Relaxed structures: Pm-3m PrB6(111) on P3121 GeO2(10-10)

2 cells of PrB6(111) on 2 of GeO2(10-10), with [10-1] along [0001]; the film is strained by −2.7% and −3.4% in the plane and +2.4% along its normal. The learned potential PET-MAD placed the film on the substrate, for up to three pairs of terminations. DFT then relaxed up to 6 Å on each side of the interface, with the rest of the substrate held and the rest of the film rigid, and the same atoms of each slab alone.

The interface (60 B, 30 Ge, 60 O and 10 Pr atoms), relaxed in r2SCAN+rVV10:
160
Lattice="0 5.6507 0 -9.855 0 0 0 0 46.08" pbc="T T F"
O -6.414 0.476 7.084
O -1.487 0.476 7.084
O -5.864 3.279 7.05
O -0.936 3.279 7.05
Ge -5.712 1.817 7.987
Ge -0.784 1.817 7.987
Ge -6.486 4.616 7.973
Ge -1.559 4.616 7.973
O -8.991 1.375 8.336
O -4.063 1.375 8.336
O -8.134 4.321 8.464
O -3.207 4.321 8.464
Ge -8.94 5.577 9.351
Ge -4.013 5.577 9.351
O -6.394 2.227 9.526
O -1.467 2.227 9.526
O -5.634 4.967 9.506
O -0.706 4.967 9.506
O -8.238 0.401 10.856
O -3.311 0.401 10.856
Ge -7.2 1.804 11.008
Ge -2.273 1.804 11.008
O -8.148 3.222 11.355
O -3.22 3.222 11.355
O -6.095 1.395 12.31
O -1.168 1.395 12.31
O -5.486 4.255 12.662
O -0.559 4.255 12.662
Ge -8.755 3.767 12.896
Ge -3.827 3.767 12.896
Ge -6.291 0 13.352
Ge -1.364 0 13.352
O -7.95 5.162 13.587
O -3.022 5.162 13.587
O -8.559 2.372 13.938
O -3.632 2.372 13.938
O -5.665 0.488 14.906
O -0.737 0.488 14.906
Ge -9.591 1.884 15.258
Ge -4.664 1.884 15.258
O -5.665 3.279 15.61
O -0.737 3.279 15.61
O -8.559 1.395 16.577
O -3.632 1.395 16.577
O -7.95 4.255 16.929
O -3.022 4.255 16.929
Ge -6.291 3.767 17.163
Ge -1.364 3.767 17.163
Ge -8.755 0 17.62
Ge -3.827 0 17.62
O -5.486 5.162 17.854
O -0.559 5.162 17.854
O -6.095 2.372 18.206
O -1.168 2.372 18.206
O -8.129 0.488 19.173
O -3.201 0.488 19.173
Ge -7.128 1.884 19.525
Ge -2.2 1.884 19.525
O -8.129 3.279 19.877
O -3.201 3.279 19.877
O -6.095 1.395 20.844
O -1.168 1.395 20.844
O -5.486 4.255 21.196
O -0.559 4.255 21.196
Ge -8.755 3.767 21.43
Ge -3.827 3.767 21.43
Ge -6.284 0.002 21.871
Ge -1.362 5.644 21.875
O -7.944 5.181 22.063
O -3.021 5.164 22.107
O -3.697 2.39 22.478
O -8.618 2.436 22.574
O -0.672 0.403 23.413
O -5.651 0.493 23.42
Ge -9.686 1.876 23.84
Ge -4.679 1.902 23.83
O -1.066 3.1 24.117
O -5.776 3.197 24.262
O -3.486 1.46 25.024
O -8.047 4.529 25.05
O -8.93 1.514 25.367
Ge -6.403 4.204 25.526
O -3.328 4.245 25.463
Ge -1.727 3.574 25.639
O -5.6 0.048 26.081
Ge -3.786 0.163 26.213
Ge -8.936 5.581 26.197
O -0.8 4.963 26.283
O -1.49 2.589 27.107
O -6.44 3.371 27.108
B -3.267 0.657 28.072
B -8.22 5.303 28.072
B -1.85 1.636 28.216
B -6.789 4.314 28.27
Pr -6.134 1.465 28.53
B -3.481 2.198 28.569
B -8.393 3.759 28.583
Pr -1.16 4.427 28.769
B -8.842 0.703 29.269
B -0.565 1.513 29.325
B -8.943 2.455 29.305
B -4.024 3.499 29.305
B -5.494 4.463 29.343
B -3.915 5.258 29.265
B -0.009 0.657 30.726
B -8.354 1.526 30.736
B -3.436 4.439 30.742
B -4.932 5.316 30.729
B -0.001 2.39 30.769
B -4.936 3.576 30.768
Pr -2.769 1.607 31.236
Pr -7.682 4.357 31.236
B -5.556 0.738 31.797
B -7.079 1.571 31.788
B -5.583 2.466 31.812
B -0.653 3.502 31.81
B -2.153 4.395 31.786
B -0.631 5.235 31.797
B -6.575 0.707 33.224
B -5.075 1.582 33.24
B -6.584 2.443 33.23
B -1.654 3.525 33.228
B -0.146 4.39 33.236
B -1.649 5.261 33.224
Pr -9.363 1.575 33.742
Pr -4.435 4.4 33.742
B -2.297 0.711 34.274
B -3.792 1.573 34.273
B -2.297 2.431 34.275
B -7.224 3.536 34.274
B -8.719 4.398 34.273
B -7.225 5.256 34.275
B -3.297 0.709 35.715
B -1.798 1.571 35.717
B -3.296 2.434 35.715
B -8.225 3.534 35.715
B -6.726 4.396 35.717
B -8.223 5.259 35.715
Pr -6.077 1.568 36.226
Pr -1.15 4.393 36.226
B -8.875 0.717 36.737
B -0.503 1.569 36.737
B -8.877 2.424 36.737
B -3.947 3.543 36.737
B -5.431 4.394 36.737
B -3.95 5.249 36.737
B -0.002 0.725 38.211
B -8.394 1.571 38.213
B -0.003 2.409 38.215
B -4.93 3.55 38.211
B -3.466 4.396 38.213
B -4.93 5.235 38.215
Pr -2.804 1.566 38.593
Pr -7.732 4.392 38.593
B -5.63 0.773 39.035
B -7.01 1.57 39.032
B -5.627 2.364 39.038
B -0.703 3.599 39.035
B -2.083 4.396 39.032
B -0.699 5.189 39.038

The strained slab of Pm-3m PrB6(111) alone (60 B and 10 Pr atoms), relaxed in r2SCAN+rVV10:
70
Lattice="0 5.6507 0 -9.855 0 0 0 0 24" pbc="T T F"
B -3.32 0.769 6.625
B -1.928 1.573 6.627
B -3.32 2.376 6.625
B -8.247 3.595 6.625
B -6.856 4.398 6.627
B -8.247 5.202 6.625
Pr -6.147 1.573 7.163
Pr -1.22 4.398 7.163
B -8.933 0.712 7.521
B -0.573 1.573 7.519
B -8.933 2.433 7.521
B -4.006 3.537 7.521
B -5.5 4.398 7.519
B -4.006 5.259 7.521
B -0.081 0.706 8.979
B -8.431 1.573 8.983
B -0.081 2.44 8.98
B -5.008 3.531 8.979
B -3.503 4.398 8.983
B -5.008 5.265 8.98
Pr -2.864 1.573 9.432
Pr -7.792 4.398 9.432
B -5.647 0.701 10.041
B -7.163 1.573 10.039
B -5.647 2.445 10.04
B -0.719 3.526 10.041
B -2.236 4.398 10.039
B -0.72 5.27 10.04
B -6.656 0.705 11.465
B -5.149 1.573 11.468
B -6.656 2.44 11.465
B -1.728 3.531 11.465
B -0.221 4.399 11.468
B -1.728 5.265 11.465
Pr -9.439 1.575 11.986
Pr -4.511 4.401 11.986
B -2.373 0.712 12.518
B -3.868 1.574 12.517
B -2.374 2.432 12.519
B -7.301 3.537 12.518
B -8.796 4.399 12.517
B -7.301 5.258 12.519
B -3.374 0.71 13.959
B -1.874 1.572 13.961
B -3.372 2.435 13.959
B -8.301 3.535 13.959
B -6.802 4.397 13.961
B -8.3 5.26 13.959
Pr -6.154 1.569 14.47
Pr -1.226 4.394 14.47
B -8.951 0.718 14.981
B -0.58 1.57 14.981
B -8.953 2.425 14.981
B -4.024 3.544 14.981
B -5.507 4.395 14.981
B -4.026 5.25 14.981
B -0.079 0.726 16.455
B -8.47 1.571 16.457
B -0.079 2.41 16.458
B -5.006 3.551 16.455
B -3.543 4.397 16.457
B -5.006 5.236 16.458
Pr -2.881 1.567 16.837
Pr -7.808 4.393 16.837
B -5.707 0.774 17.279
B -7.087 1.571 17.276
B -5.703 2.365 17.282
B -0.779 3.599 17.279
B -2.159 4.397 17.276
B -0.775 5.19 17.282

The interface (60 B, 30 Ge, 60 O and 10 Pr atoms), relaxed in r2SCAN+rVV10:
160
Lattice="0 5.6507 0 -9.855 0 0 0 0 46.08" pbc="T T F"
O -8.572 1.756 6.638
O -3.645 1.756 6.638
O -7.975 4.441 7.043
O -3.048 4.441 7.043
Ge -8.735 0.377 7.519
Ge -3.807 0.377 7.519
Ge -6.495 4.082 7.78
Ge -1.567 4.082 7.78
O -5.455 5.41 7.893
O -0.527 5.41 7.893
O -6.064 2.586 8.472
O -1.136 2.586 8.472
O -8.028 0.457 9.196
O -3.101 0.457 9.196
Ge -7.145 1.862 9.69
Ge -2.217 1.862 9.69
O -8.128 3.269 10.055
O -3.201 3.269 10.055
O -6.102 1.383 11
O -1.175 1.383 11
O -5.481 4.265 11.357
O -0.553 4.265 11.357
Ge -8.756 3.767 11.605
Ge -3.828 3.767 11.605
Ge -6.291 0 12.055
Ge -1.364 0 12.055
O -7.95 5.162 12.29
O -3.022 5.162 12.29
O -8.559 2.372 12.641
O -3.632 2.372 12.641
O -5.665 0.488 13.609
O -0.737 0.488 13.609
Ge -9.591 1.884 13.961
Ge -4.664 1.884 13.961
O -5.665 3.279 14.313
O -0.737 3.279 14.313
O -8.559 1.395 15.28
O -3.632 1.395 15.28
O -7.95 4.255 15.632
O -3.022 4.255 15.632
Ge -6.291 3.767 15.866
Ge -1.364 3.767 15.866
Ge -8.755 0 16.323
Ge -3.827 0 16.323
O -5.486 5.162 16.557
O -0.559 5.162 16.557
O -6.095 2.372 16.909
O -1.168 2.372 16.909
O -8.129 0.488 17.876
O -3.201 0.488 17.876
Ge -7.128 1.884 18.228
Ge -2.2 1.884 18.228
O -8.129 3.279 18.58
O -3.201 3.279 18.58
O -6.095 1.395 19.547
O -1.168 1.395 19.547
O -5.486 4.255 19.899
O -0.559 4.255 19.899
Ge -8.755 3.767 20.134
Ge -3.827 3.767 20.134
Ge -6.291 0 20.59
Ge -1.364 0 20.59
O -7.95 5.162 20.824
O -3.022 5.162 20.824
O -8.559 2.372 21.176
O -3.632 2.372 21.176
O -5.677 0.492 22.141
O -0.754 0.514 22.143
Ge -9.598 1.9 22.494
Ge -4.648 1.861 22.495
O -0.7 3.337 22.822
O -5.601 3.267 22.903
O -3.576 1.327 23.752
O -8.543 1.364 23.78
O -7.897 4.247 24.127
Ge -1.331 3.707 24.412
Ge -6.248 3.767 24.443
O -2.993 4.212 24.351
Ge -8.72 5.623 24.81
Ge -3.781 0.031 24.905
O -5.443 5.18 25.113
O -1.066 2.193 25.221
O -0.492 5.061 25.179
O -6.131 2.416 25.533
O -8.083 0.367 26.396
O -3.186 0.674 26.411
Ge -1.663 1.535 26.746
Ge -6.935 1.742 26.963
O -8.407 2.904 27.315
O -2.261 3.153 27.571
B -0.647 1.496 28.524
B -9.152 2.414 28.466
B -1.288 3.219 28.622
B -6.016 0.723 28.662
Pr -8.613 5.126 28.65
B -4.56 5.479 28.838
B -5.915 4.664 28.862
Pr -4.034 2.718 29.252
B -3.114 5.491 29.643
B -1.522 0.602 29.655
B -1.629 4.476 29.724
B -6.669 1.757 29.809
B -8.171 2.619 29.843
B -6.654 3.506 29.784
B -2.602 0.689 31.094
B -2.663 4.614 31.144
B -1.123 5.409 31.15
B -7.639 1.766 31.248
B -6.143 2.637 31.239
B -7.631 3.505 31.239
Pr -5.462 5.459 31.618
Pr -0.539 2.623 31.697
B -3.28 1.77 32.183
B -4.823 2.631 32.225
B -3.323 3.525 32.206
B -8.257 0.66 32.272
B -8.251 4.598 32.274
B -9.747 5.437 32.25
B -4.3 1.75 33.638
B -2.796 2.631 33.638
B -9.258 0.656 33.69
B -4.305 3.498 33.65
B -9.251 4.591 33.691
B -7.746 5.456 33.695
Pr -7.098 2.63 34.176
Pr -2.17 5.456 34.176
B -4.96 0.662 34.709
B -0.032 1.767 34.709
B -1.527 2.628 34.708
B -0.033 3.487 34.709
B -4.96 4.592 34.709
B -6.455 5.454 34.708
B -5.958 0.664 36.15
B -1.033 1.765 36.149
B -1.031 3.49 36.15
B -5.96 4.59 36.149
B -9.388 2.627 36.152
B -4.461 5.452 36.152
Pr -3.813 2.624 36.66
Pr -8.74 5.449 36.66
B -1.685 0.654 37.171
B -6.61 1.773 37.172
B -8.094 2.625 37.171
B -6.612 3.479 37.171
B -1.683 4.599 37.172
B -3.166 5.45 37.171
B -2.665 0.64 38.649
B -7.593 1.78 38.646
B -6.129 2.626 38.647
B -7.593 3.465 38.649
B -2.665 4.606 38.646
B -1.202 5.452 38.647
Pr -0.539 2.622 39.028
Pr -5.467 5.448 39.028
B -8.29 0.594 39.472
B -3.365 1.829 39.469
B -4.746 2.626 39.466
B -3.362 3.419 39.472
B -8.293 4.654 39.469
B -9.673 5.452 39.466
